Relaxed point defects in MnNi8O9 (P-31m)

Each is one defect in a periodic cell, named by the atoms that it adds and removes. Nearby atoms may have rearranged, and its site needn't be the most stable one. Unless it was free, the lattice is the bulk crystal's, which may come from another functional.

One Ni vacancy (Mn6Ni47O54, net moment 4 μB), relaxed in r2SCAN+U:
107
Lattice="0 -8.9342 0 -7.7372 4.4671 0 7.7372 -13.4013 -14.5753" pbc="T T T"
Mn 5.213 -17.897 -14.566
Ni -0.003 -11.949 -14.551
Ni 5.152 -14.875 -14.546
O 5.881 -19.259 -13.368
O 3.516 -17.849 -13.45
O 0.854 -16.525 -13.368
O 0.814 -10.321 -13.445
O 6.037 -16.31 -13.319
O 3.436 -14.933 -13.328
O 5.957 -13.37 -13.321
O 3.439 -11.862 -13.349
O 0.86 -13.282 -13.238
Ni 1.672 -14.872 -12.194
Ni -0.85 -13.39 -12.169
Ni -0.861 -7.402 -12.193
Ni 4.296 -16.363 -12.135
Ni 4.275 -13.383 -12.141
Ni 1.722 -11.888 -12.117
Ni -0.874 -10.396 -12.128
Ni 4.28 -10.408 -12.137
Ni 1.717 -8.93 -12.134
O 2.561 -16.371 -10.965
O -0.01 -14.89 -10.973
O 5.152 -17.847 -10.928
O 5.146 -14.872 -10.934
O 2.571 -13.399 -10.931
O -0.006 -11.878 -10.928
O 5.16 -11.895 -10.95
O 2.566 -10.401 -10.943
O -0.014 -8.912 -10.946
Ni 3.429 -14.885 -9.743
Ni 0.851 -13.392 -9.747
Ni -1.723 -11.899 -9.737
Ni 3.437 -11.904 -9.736
Ni 0.851 -10.409 -9.729
Ni -1.727 -8.918 -9.742
Ni 3.435 -8.92 -9.735
Ni 0.852 -7.433 -9.748
Ni -1.723 -5.946 -9.747
O 4.269 -16.332 -8.532
O 1.69 -14.925 -8.54
O -0.813 -13.399 -8.538
O 4.34 -13.394 -8.534
O 1.696 -11.869 -8.535
O -0.887 -10.453 -8.528
O 4.273 -10.458 -8.536
O 1.761 -8.926 -8.534
O -0.885 -7.397 -8.537
Mn 2.576 -13.402 -7.287
Ni 0 -11.913 -7.287
Ni -2.58 -10.421 -7.287
Ni 2.58 -10.424 -7.286
Mn 0 -8.929 -7.284
Ni -2.578 -7.444 -7.287
Ni 2.578 -7.443 -7.286
Ni 0 -5.956 -7.287
Mn -2.576 -4.469 -7.289
O 0.885 -10.471 -6.041
O -1.763 -8.938 -6.038
O -4.272 -7.412 -6.04
O 0.885 -7.405 -6.036
O -1.691 -6.001 -6.036
O -4.339 -4.475 -6.046
O 0.814 -4.474 -6.033
O -1.691 -2.945 -6.04
O -4.273 -1.531 -6.039
Ni 1.718 -11.923 -4.83
Ni -0.85 -10.433 -4.838
Ni -3.433 -8.939 -4.837
Ni 1.728 -8.943 -4.836
Ni -0.854 -7.453 -4.826
Ni -3.429 -5.97 -4.832
Ni 1.723 -5.967 -4.826
Ni -0.854 -4.479 -4.825
Ni -3.431 -2.992 -4.845
O 0.015 -8.949 -3.646
O -2.563 -7.451 -3.624
O -5.149 -5.975 -3.64
O -0.005 -5.964 -3.6
O -2.567 -4.489 -3.628
O -5.132 -2.999 -3.645
O -0.002 -2.997 -3.608
O -2.567 -1.511 -3.63
O -5.161 -0.007 -3.643
Ni -4.277 -1.498 -2.456
Ni 0.872 -10.432 -2.438
Ni -1.716 -8.957 -2.437
Ni -4.295 -7.474 -2.433
Ni 0.874 -7.442 -2.405
Ni -1.684 -5.978 -2.38
Ni -4.282 -4.492 -2.445
Ni 0.851 -4.517 -2.379
Ni -1.718 -2.981 -2.439
O -3.443 -6.023 -1.253
O -5.949 -4.484 -1.254
O -5.914 -1.547 -1.335
O -0.844 -7.612 -1.206
O -0.988 -4.398 -1.206
O -3.396 -0.024 -1.224
O -6.057 1.51 -1.245
O -3.373 -3.068 -1.128
O -0.805 -1.431 -1.123
Mn 0.002 -8.871 -0.007
Ni -2.568 -7.438 0.001
Ni -5.149 -5.968 -0.028
Ni -5.192 -2.961 -0.023
Mn -5.261 -0.058 0.001
